Relaxed structures: Au(111) on NaF(001) (rock salt structure)

The metal film is strained to fit the substrate, and the learned potential PET-MAD placed it. DFT then relaxed the substrate's upper half and the film's two nearest planes, with the rest of the film rigid.

The substrate's slab alone (40 F and 40 Na atoms), relaxed in r2SCAN+rVV10:
80
Lattice="3.2319 9.6958 0 -9.6958 3.2319 0 0 0 28.5779" pbc="T T F"
F -1.614 1.613 5.5
Na -6.463 3.228 5.533
Na -3.231 3.228 5.533
Na 0.001 3.228 5.533
F -8.078 4.845 5.5
F -4.846 4.845 5.5
F -1.614 4.845 5.5
Na -6.463 6.46 5.533
Na -3.231 6.46 5.533
Na 0.001 6.46 5.533
F -8.078 8.077 5.5
F -4.846 8.077 5.5
F -1.614 8.077 5.5
F 1.618 8.077 5.5
Na -6.463 9.692 5.533
Na -3.231 9.692 5.533
Na 0.001 9.692 5.533
F -4.846 11.309 5.5
F -1.614 11.309 5.5
Na -6.463 12.924 5.533
F 0 0 7.819
Na -4.848 1.616 7.819
Na -1.616 1.616 7.819
F -6.464 3.232 7.819
F -3.232 3.232 7.819
F 0 3.232 7.819
Na -8.08 4.848 7.819
Na -4.848 4.848 7.819
Na -1.616 4.848 7.819
Na 1.616 4.848 7.819
F -6.464 6.464 7.819
F -3.232 6.464 7.819
F 0 6.464 7.819
Na -4.848 8.08 7.819
Na -1.616 8.08 7.819
Na 1.616 8.08 7.819
F -6.464 9.696 7.819
F -3.232 9.696 7.819
F 0 9.696 7.819
Na -4.848 11.312 7.819
Na 0 0 10.105
F -4.848 1.616 10.105
F -1.616 1.616 10.105
Na -6.464 3.232 10.105
Na -3.232 3.232 10.105
Na 0 3.232 10.105
F -8.08 4.848 10.105
F -4.848 4.848 10.105
F -1.616 4.848 10.105
F 1.616 4.848 10.105
Na -6.464 6.464 10.105
Na -3.232 6.464 10.105
Na 0 6.464 10.105
F -4.848 8.08 10.105
F -1.616 8.08 10.105
F 1.616 8.08 10.105
Na -6.464 9.696 10.105
Na -3.232 9.696 10.105
Na 0 9.696 10.105
F -4.848 11.312 10.105
F 0 0.001 12.426
Na -4.848 1.617 12.388
Na -1.616 1.617 12.388
F -6.464 3.233 12.426
F -3.232 3.233 12.426
F 0 3.233 12.426
Na -8.08 4.849 12.388
Na -4.848 4.849 12.388
Na -1.616 4.849 12.388
Na 1.616 4.849 12.388
F -6.464 6.465 12.426
F -3.232 6.465 12.426
F 0 6.465 12.426
Na -4.848 8.081 12.388
Na -1.616 8.081 12.388
Na 1.616 8.081 12.388
F -6.464 9.697 12.426
F -3.232 9.697 12.426
F 0 9.697 12.426
Na -4.848 11.313 12.388

The strained film alone (60 Au atoms), relaxed in r2SCAN+rVV10:
60
Lattice="3.2319 9.6958 0 -9.6958 3.2319 0 0 0 28.5779" pbc="T T F"
Au -2.082 1.067 14.555
Au 0.503 2.36 14.555
Au -4.452 2.576 14.555
Au -1.867 3.868 14.555
Au -6.822 4.084 14.555
Au 0.719 5.161 14.555
Au -4.237 5.377 14.555
Au -1.651 6.669 14.555
Au -6.607 6.885 14.555
Au 0.934 7.962 14.555
Au -4.021 8.178 14.555
Au -1.436 9.47 14.555
Au -6.391 9.686 14.555
Au -3.806 10.979 14.555
Au -6.176 12.487 14.555
Au -1.141 2.415 17.041
Au -6.097 2.631 17.041
Au -3.512 3.924 17.041
Au -8.467 4.139 17.041
Au -0.926 5.216 17.041
Au -5.882 5.432 17.041
Au 1.66 6.509 17.041
Au -3.296 6.725 17.041
Au -8.252 6.94 17.041
Au -0.71 8.017 17.041
Au -5.666 8.233 17.041
Au 1.875 9.31 17.041
Au -3.081 9.526 17.041
Au -0.495 10.818 17.041
Au -5.451 11.034 17.041
Au -0.415 0.967 19.458
Au -2.785 2.476 19.458
Au -7.74 2.691 19.458
Au -0.199 3.768 19.458
Au -5.155 3.984 19.458
Au -2.569 5.277 19.458
Au -7.525 5.492 19.458
Au 0.016 6.569 19.458
Au -4.939 6.785 19.458
Au 2.602 7.862 19.458
Au -2.354 8.078 19.458
Au -7.309 8.293 19.458
Au 0.232 9.37 19.458
Au -4.724 9.586 19.458
Au -2.138 10.879 19.458
Au -2.066 1.039 21.826
Au 0.519 2.332 21.826
Au -4.437 2.547 21.826
Au -1.851 3.84 21.826
Au -6.807 4.056 21.826
Au 0.735 5.133 21.826
Au -4.221 5.348 21.826
Au -1.635 6.641 21.826
Au -6.591 6.857 21.826
Au 0.95 7.934 21.826
Au -4.006 8.149 21.826
Au -1.42 9.442 21.826
Au -6.376 9.658 21.826
Au -3.79 10.95 21.826
Au -6.16 12.459 21.826
